Relaxed structures: Cmcm CaAg(010) on P63/mcm Zr5Al3C(10-11)

4 cells of CaAg(010) on 1 of Zr5Al3C(10-11), with [100] along [1-210]; the film is strained by +4.2% and −2.9% in the plane and −0.2% along its normal. The learned potential PET-MAD placed the film on the substrate, for up to three pairs of terminations. DFT then relaxed up to 6 Å on each side of the interface, with the rest of the substrate held and the rest of the film rigid, and the same atoms of each slab alone.

The interface (24 Ag, 18 Al, 6 C, 24 Ca and 30 Zr atoms), relaxed in r2SCAN+rVV10:
102
Lattice="8.2969 0 0 4.1485 9.1202 0 0 0 43.2" pbc="T T F"
Zr 4.255 6.792 7.412
Al 5.871 4.315 7.546
Al 7.591 0.319 7.907
Zr 2.219 0.328 7.95
Zr 8.351 3.128 7.958
Al 9.954 5.426 8.274
C 8.236 8.809 8.787
Zr 5.132 1.653 8.876
Zr 7.373 6.601 8.984
Al 2.44 2.757 9.501
Zr 4.124 5.139 9.565
Zr 10.124 7.817 9.903
Al 4.92 7.886 9.906
Al 6.657 3.88 10.213
Zr 8.258 1.515 10.36
C 8.271 6.979 11.047
Zr 7.34 9.095 11.021
Zr 9.217 4.819 11.165
Zr 4.188 3.306 11.733
Al 5.809 0.91 11.755
Al 3.325 6.063 12.16
Zr 6.434 6.059 12.158
Zr 4.148 8.805 12.525
Al 1.662 2.056 12.595
Zr 9.225 7.321 13.146
C 8.297 5.189 13.262
Zr 7.369 3.057 13.378
Al 6.635 8.322 13.929
Zr 4.149 1.572 14
Al 4.973 4.324 14.368
Zr 10.154 4.324 14.368
Al 6.615 0.337 14.79
Zr 4.072 7.075 14.775
Zr 7.37 5.554 15.387
Zr 0.945 1.288 15.516
C 8.298 3.426 15.474
Zr 8.334 8.882 16.272
Al 9.921 6.486 16.355
Al 3.365 2.544 16.56
Zr 6.44 2.535 16.562
Al 5.868 7.684 16.935
Zr 4.257 5.256 16.96
Zr 9.255 3.795 17.51
C 8.352 1.653 17.625
Zr 11.486 8.656 17.736
Al 6.587 4.633 18.517
Zr 1.922 0.815 18.586
Al 4.971 0.784 18.834
Zr 8.093 7.054 18.77
Al 10.724 6 18.981
Zr 3.987 3.423 19.205
Zr 7.552 1.95 19.639
Zr 5.016 6.968 19.702
C 4.372 9.013 19.851
Ca 10.509 8.418 21.233
Ca 9.89 4.229 21.441
Ag 4.441 1.78 21.627
Ca 6.093 4.344 21.694
Ca 1.826 0.1 21.755
Ag 7.855 6.753 21.876
Ag 3.998 6.341 22.39
Ag 7.852 1.989 22.532
Ag 3.811 4.001 23.791
Ag 8.223 8.822 23.79
Ag 8.067 4.332 23.985
Ag 12.105 8.722 23.973
Ca 10.084 6.46 24.647
Ca 5.88 1.945 24.698
Ca 1.823 1.955 24.741
Ca 6.019 6.581 24.654
Ca 3.868 4.242 27.078
Ca 8.017 4.242 27.078
Ca 8.017 8.802 27.078
Ca 12.165 8.802 27.078
Ag 1.794 1.962 27.844
Ag 5.942 1.962 27.844
Ag 5.942 6.522 27.844
Ag 10.091 6.522 27.844
Ag 5.943 4.242 29.5
Ag 10.091 4.242 29.5
Ag 5.942 8.802 29.5
Ag 10.091 8.802 29.5
Ca 3.868 1.962 30.265
Ca 8.017 1.962 30.265
Ca 3.868 6.522 30.265
Ca 8.017 6.522 30.265
Ca 5.941 4.242 32.676
Ca 10.089 4.242 32.676
Ca 5.941 8.802 32.676
Ca 10.089 8.802 32.676
Ag 3.87 1.962 33.417
Ag 8.019 1.962 33.417
Ag 3.87 6.522 33.417
Ag 8.019 6.522 33.417
Ag 3.867 4.244 35.054
Ag 8.016 4.244 35.054
Ag 8.016 8.804 35.054
Ag 12.164 8.804 35.054
Ca 1.797 1.963 35.803
Ca 5.946 1.963 35.803
Ca 5.946 6.523 35.803
Ca 10.094 6.523 35.803

The slab of P63/mcm Zr5Al3C(10-11) alone (18 Al, 6 C and 30 Zr atoms), relaxed in r2SCAN+rVV10:
54
Lattice="8.2969 0 0 4.1485 9.1202 0 0 0 25.6" pbc="T T F"
Zr 4.255 6.792 6.623
Al 5.871 4.315 6.757
Al 7.591 0.319 7.118
Zr 2.219 0.328 7.161
Zr 8.351 3.128 7.169
Al 9.954 5.426 7.485
C 8.236 8.809 7.998
Zr 5.132 1.653 8.087
Zr 7.373 6.601 8.195
Al 2.44 2.757 8.712
Zr 4.124 5.139 8.776
Zr 10.124 7.817 9.114
Al 4.92 7.886 9.117
Al 6.657 3.88 9.424
Zr 8.258 1.515 9.571
Zr 7.34 9.095 10.232
C 8.271 6.979 10.258
Zr 9.217 4.819 10.375
Zr 4.188 3.306 10.944
Al 5.809 0.91 10.966
Al 3.325 6.063 11.37
Zr 6.434 6.059 11.369
Zr 4.148 8.805 11.735
Al 1.662 2.056 11.806
Zr 9.225 7.321 12.357
C 8.297 5.189 12.473
Zr 7.369 3.057 12.589
Al 6.635 8.322 13.14
Zr 4.149 1.572 13.21
Al 4.973 4.324 13.579
Zr 10.154 4.324 13.579
Al 6.645 0.381 13.974
Zr 4.047 7.075 13.971
Zr 7.373 5.573 14.598
C 8.309 3.444 14.69
Zr 0.962 1.314 14.751
Zr 8.373 8.84 15.433
Al 9.957 6.461 15.532
Al 3.407 2.538 15.831
Zr 6.463 2.57 15.782
Al 5.835 7.729 16.112
Zr 4.293 5.292 16.233
Zr 9.268 3.802 16.727
C 8.357 1.678 16.852
Zr 11.487 8.672 16.911
Zr 8.086 7.122 17.747
Zr 1.943 0.827 17.843
Al 6.602 4.673 17.78
Al 4.95 0.883 17.941
Al 10.704 6.039 18.192
Zr 3.969 3.505 18.445
Zr 7.549 1.873 18.841
Zr 4.979 7.043 18.934
C 4.373 9.047 18.954

The strained slab of Cmcm CaAg(010) alone (24 Ag and 24 Ca atoms), relaxed in r2SCAN+rVV10:
48
Lattice="8.2969 0 0 4.1485 9.1202 0 0 0 28" pbc="T T F"
Ca 5.943 4.19 6.867
Ca 10.091 4.19 6.867
Ca 5.943 8.75 6.867
Ca 10.091 8.75 6.867
Ag 3.868 1.91 7.611
Ag 8.017 1.91 7.611
Ag 3.868 6.47 7.611
Ag 8.017 6.47 7.611
Ag 3.869 4.19 9.225
Ag 8.017 4.19 9.225
Ag 8.017 8.75 9.225
Ag 12.165 8.75 9.225
Ca 1.794 1.91 9.992
Ca 5.943 1.91 9.992
Ca 5.943 6.47 9.992
Ca 10.091 6.47 9.992
Ca 3.869 4.192 12.406
Ca 8.018 4.192 12.406
Ca 8.018 8.752 12.406
Ca 12.166 8.752 12.406
Ag 1.795 1.912 13.172
Ag 5.944 1.912 13.172
Ag 5.944 6.472 13.172
Ag 10.092 6.472 13.172
Ag 5.944 4.191 14.828
Ag 10.092 4.191 14.828
Ag 5.944 8.752 14.828
Ag 10.092 8.752 14.828
Ca 3.869 1.911 15.594
Ca 8.018 1.911 15.594
Ca 3.869 6.472 15.594
Ca 8.018 6.472 15.594
Ca 5.942 4.191 18.004
Ca 10.09 4.191 18.004
Ca 5.942 8.751 18.004
Ca 10.09 8.751 18.004
Ag 3.871 1.912 18.745
Ag 8.02 1.912 18.745
Ag 3.871 6.472 18.745
Ag 8.02 6.472 18.745
Ag 3.868 4.193 20.382
Ag 8.017 4.193 20.382
Ag 8.017 8.753 20.382
Ag 12.165 8.753 20.382
Ca 1.798 1.912 21.131
Ca 5.947 1.912 21.131
Ca 5.947 6.472 21.131
Ca 10.095 6.472 21.131

The interface (24 Ag, 18 Al, 6 C, 24 Ca and 30 Zr atoms), relaxed in r2SCAN+rVV10:
102
Lattice="8.2969 0 0 4.1485 9.1202 0 0 0 43.2" pbc="T T F"
C 3.902 1.323 7.495
Zr 3.286 3.314 7.49
Zr 9.016 8.492 7.636
Zr 4.306 6.866 8.061
Al 5.841 4.391 8.241
Al 7.475 0.38 8.535
Zr 2.193 0.446 8.639
Zr 8.412 3.283 8.733
Al 9.968 5.661 8.708
Zr 5.076 1.721 9.534
C 8.242 8.721 9.646
Zr 7.332 6.562 9.729
Al 2.424 2.722 10.303
Zr 4.028 5.097 10.27
Al 4.887 7.847 10.646
Zr 10.139 7.819 10.68
Al 6.608 3.885 10.963
Zr 8.235 1.506 11.075
Zr 7.343 9.075 11.727
C 8.286 6.948 11.795
Zr 9.214 4.818 11.872
Al 5.804 0.927 12.489
Zr 4.149 3.302 12.523
Al 3.324 6.054 12.892
Zr 6.44 6.054 12.892
Al 1.662 2.056 13.331
Zr 4.148 8.805 13.26
Zr 9.225 7.321 13.882
C 8.297 5.189 13.998
Zr 7.369 3.057 14.114
Al 6.642 8.331 14.62
Zr 4.132 1.615 14.748
Zr 10.155 4.316 15.099
Al 4.982 4.351 15.078
Al 6.609 0.329 15.544
Zr 4.186 7.105 15.536
Zr 7.372 5.586 16.096
C 8.291 3.422 16.225
Zr 0.917 1.308 16.27
Al 9.954 6.574 16.884
Zr 8.229 8.85 16.912
Zr 6.415 2.59 17.344
Al 3.33 2.495 17.393
Zr 4.049 5.22 17.674
Al 5.808 7.592 17.901
Zr 9.22 3.835 18.235
Zr 11.438 8.752 18.423
C 8.259 1.686 18.525
Al 6.602 4.986 18.968
Zr 8.43 7.159 19.239
Zr 1.826 0.944 19.36
Al 4.845 0.857 19.377
Zr 4.146 3.524 19.972
Al 10.808 5.822 20.008
Ca 7.12 2.443 20.729
Ca 5.592 7.085 21.065
Ag 8.187 5.452 21.611
Ag 3.577 0.666 21.752
Ca 10.27 8.119 21.863
Ca 1.866 3.248 21.992
Ag 0.527 0.57 22.19
Ag 3.745 5.377 22.436
Ag 4.681 2.841 23.187
Ag 7.839 7.612 23.589
Ag 7.908 2.954 23.818
Ag 4.2 7.64 24.003
Ca 6.094 5.26 24.514
Ca 2.104 0.865 24.673
Ca 9.992 5.538 24.651
Ca 6.133 0.713 24.763
Ca 4.009 3.097 27.034
Ca 8.158 3.097 27.034
Ca 4.009 7.657 27.034
Ca 8.158 7.657 27.034
Ag 1.935 0.817 27.8
Ag 6.083 0.817 27.8
Ag 6.083 5.377 27.8
Ag 10.232 5.377 27.8
Ag 1.935 3.097 29.456
Ag 6.083 3.097 29.456
Ag 6.083 7.657 29.456
Ag 10.232 7.657 29.456
Ca 4.009 0.817 30.221
Ca 8.158 0.817 30.221
Ca 4.009 5.377 30.221
Ca 8.158 5.377 30.221
Ca 1.933 3.096 32.632
Ca 6.081 3.096 32.632
Ca 6.081 7.657 32.632
Ca 10.23 7.657 32.632
Ag 4.011 0.817 33.373
Ag 8.159 0.817 33.373
Ag 4.011 5.377 33.373
Ag 8.159 5.377 33.373
Ag 4.008 3.099 35.01
Ag 8.156 3.099 35.01
Ag 4.008 7.659 35.01
Ag 8.156 7.659 35.01
Ca 1.938 0.818 35.759
Ca 6.086 0.818 35.759
Ca 6.086 5.378 35.759
Ca 10.235 5.378 35.759

The slab of P63/mcm Zr5Al3C(10-11) alone (18 Al, 6 C and 30 Zr atoms), relaxed in r2SCAN+rVV10:
54
Lattice="8.2969 0 0 4.1485 9.1202 0 0 0 25.6" pbc="T T F"
C 3.902 1.323 6.627
Zr 3.286 3.314 6.622
Zr 9.016 8.492 6.769
Zr 4.306 6.866 7.194
Al 5.841 4.391 7.374
Al 7.475 0.38 7.668
Zr 2.193 0.446 7.771
Al 9.968 5.661 7.84
Zr 8.412 3.283 7.866
Zr 5.076 1.721 8.667
C 8.242 8.721 8.779
Zr 7.332 6.562 8.862
Al 2.424 2.722 9.435
Zr 4.028 5.097 9.403
Al 4.887 7.847 9.778
Zr 10.139 7.819 9.813
Al 6.608 3.885 10.095
Zr 8.235 1.506 10.207
C 8.286 6.948 10.927
Zr 7.343 9.075 10.86
Zr 9.214 4.818 11.005
Al 5.804 0.927 11.621
Zr 4.149 3.302 11.655
Al 3.324 6.054 12.024
Zr 6.44 6.054 12.024
Zr 4.148 8.805 12.393
Al 1.662 2.056 12.464
Zr 9.225 7.321 13.015
C 8.297 5.189 13.131
Zr 7.369 3.057 13.247
Zr 4.108 1.505 13.869
Al 6.58 8.226 13.88
Zr 10.15 4.324 14.21
Al 4.952 4.244 14.319
Al 6.672 0.363 14.627
Zr 4.021 6.995 14.644
Zr 0.967 1.334 15.341
Zr 7.371 5.563 15.254
C 8.308 3.421 15.36
Zr 8.398 8.914 16.045
Al 9.931 6.489 16.198
Al 3.394 2.627 16.43
Zr 6.476 2.549 16.489
Al 5.835 7.816 16.678
Zr 4.283 5.372 16.973
Zr 9.231 3.797 17.379
Zr 11.478 8.771 17.474
C 8.353 1.63 17.603
Al 6.667 4.77 18.256
Zr 8.057 7.244 18.338
Zr 1.955 0.991 18.38
Al 4.878 0.98 18.526
Al 10.584 6.146 18.828
Zr 3.912 3.648 19.012

The interface (24 Ag, 18 Al, 6 C, 24 Ca and 30 Zr atoms), relaxed in r2SCAN+rVV10:
102
Lattice="8.2969 0 0 4.1485 9.1202 0 0 0 43.2" pbc="T T F"
Al 7.593 0.31 7.407
Zr 2.26 0.424 7.471
Zr 8.198 3.174 7.489
Al 9.937 5.389 7.754
C 8.252 8.82 8.256
Zr 5.163 1.636 8.408
Zr 7.453 6.641 8.513
Al 2.472 2.902 8.823
Zr 4.262 5.181 8.799
Al 4.936 7.897 9.312
Zr 10.129 7.823 9.406
Al 6.609 3.896 9.708
Zr 8.342 1.551 9.809
Zr 3.194 0.007 10.494
C 8.28 6.992 10.515
Zr 9.209 4.816 10.639
Al 5.832 0.95 11.212
Zr 4.144 3.337 11.169
Al 3.359 6.093 11.468
Zr 6.422 6.069 11.596
Zr 4.162 8.82 11.986
Al 1.683 2.08 12.074
Zr 9.225 7.321 12.591
C 8.297 5.189 12.707
Zr 7.369 3.057 12.823
Zr 4.149 1.572 13.444
Al 6.635 8.322 13.373
Al 4.973 4.324 13.813
Zr 10.154 4.324 13.813
Zr 4.148 7.076 14.182
Al 6.635 0.326 14.252
Zr 7.358 5.574 14.775
C 8.293 3.439 14.907
Zr 0.95 1.312 14.995
Al 9.954 6.574 15.587
Zr 8.287 8.896 15.699
Zr 6.432 2.564 16.023
Al 3.396 2.558 16.125
Zr 4.077 5.288 16.419
Al 5.832 7.589 16.445
Zr 9.224 3.855 16.95
C 8.301 1.661 17.085
Zr 11.524 8.649 17.285
Al 6.615 4.881 17.699
Zr 1.891 0.832 18.022
Zr 8.378 7.191 17.962
Al 4.98 0.889 18.259
Al 10.8 5.818 18.801
Zr 4.372 3.558 18.85
Zr 7.474 2.087 19.111
Zr 5.193 6.939 19.273
C 4.457 8.997 19.341
Al 1.726 3.185 19.668
Zr 8.196 5.337 19.953
Ca 10.659 8.468 20.803
Ag 4.744 1.833 21.127
Ca 2.05 0.348 21.251
Ca 6.011 4.419 21.888
Ag 8.471 2.705 22.023
Ca 2.466 4.9 21.965
Ag 8.07 7.061 22.199
Ag 4.652 7.031 22.349
Ag 4.354 0.357 23.563
Ag 8.409 0.34 23.727
Ag 8.379 4.83 23.942
Ag 4.36 4.896 24.248
Ca 2.244 2.469 24.645
Ca 10.462 7.239 24.643
Ca 6.383 2.406 24.669
Ca 6.431 7.247 24.75
Ca 0.151 0.256 27.113
Ca 4.3 0.256 27.113
Ca 4.3 4.816 27.113
Ca 8.448 4.816 27.113
Ag 2.225 2.536 27.879
Ag 6.374 2.536 27.879
Ag 6.374 7.096 27.879
Ag 10.522 7.096 27.879
Ag 2.225 0.256 29.535
Ag 6.374 0.256 29.535
Ag 2.225 4.816 29.535
Ag 6.374 4.816 29.535
Ca 4.3 2.536 30.3
Ca 8.448 2.536 30.3
Ca 4.3 7.096 30.3
Ca 8.448 7.096 30.3
Ca 2.223 0.255 32.711
Ca 6.372 0.255 32.711
Ca 2.223 4.816 32.711
Ca 6.372 4.816 32.711
Ag 4.301 2.536 33.452
Ag 8.45 2.536 33.452
Ag 4.301 7.096 33.452
Ag 8.45 7.096 33.452
Ag 0.15 0.257 35.089
Ag 4.298 0.257 35.089
Ag 4.298 4.817 35.089
Ag 8.447 4.817 35.089
Ca 2.228 2.537 35.838
Ca 6.377 2.537 35.838
Ca 6.377 7.097 35.838
Ca 10.525 7.097 35.838

The slab of P63/mcm Zr5Al3C(10-11) alone (18 Al, 6 C and 30 Zr atoms), relaxed in r2SCAN+rVV10:
54
Lattice="8.2969 0 0 4.1485 9.1202 0 0 0 25.6" pbc="T T F"
Al 7.593 0.31 6.547
Zr 2.26 0.424 6.611
Zr 8.198 3.174 6.629
Al 9.937 5.389 6.894
C 8.252 8.82 7.397
Zr 5.163 1.636 7.548
Zr 7.453 6.641 7.654
Zr 4.262 5.181 7.939
Al 2.472 2.902 7.964
Zr 10.129 7.823 8.547
Al 4.936 7.897 8.452
Al 6.609 3.896 8.848
Zr 8.342 1.551 8.949
Zr 3.194 0.007 9.634
C 8.28 6.992 9.656
Zr 9.209 4.816 9.779
Zr 4.144 3.337 10.31
Al 5.832 0.95 10.352
Al 3.359 6.093 10.608
Zr 6.422 6.069 10.736
Zr 4.162 8.82 11.126
Al 1.683 2.08 11.214
Zr 9.225 7.321 11.731
C 8.297 5.189 11.847
Zr 7.369 3.057 11.963
Al 6.635 8.322 12.514
Zr 4.149 1.572 12.585
Al 4.973 4.324 12.953
Zr 10.154 4.324 12.953
Zr 4.148 7.076 13.322
Al 6.635 0.326 13.393
Zr 7.358 5.568 13.928
C 8.305 3.445 14.048
Zr 0.966 1.311 14.155
Al 9.953 6.521 14.778
Zr 8.309 8.864 14.825
Zr 6.448 2.569 15.146
Al 3.422 2.534 15.307
Zr 4.115 5.303 15.6
Al 5.836 7.625 15.576
Zr 9.22 3.825 16.118
C 8.332 1.673 16.225
Zr 11.521 8.659 16.325
Al 6.602 4.848 16.91
Zr 8.304 7.17 17.116
Zr 1.92 0.844 17.284
Al 4.974 0.929 17.269
Al 10.711 5.779 17.918
Zr 4.301 3.52 17.977
Zr 7.524 1.91 18.27
Zr 5.074 6.98 18.313
C 4.392 8.981 18.309
Al 1.691 3.24 18.953
Zr 8.18 5.271 19.154
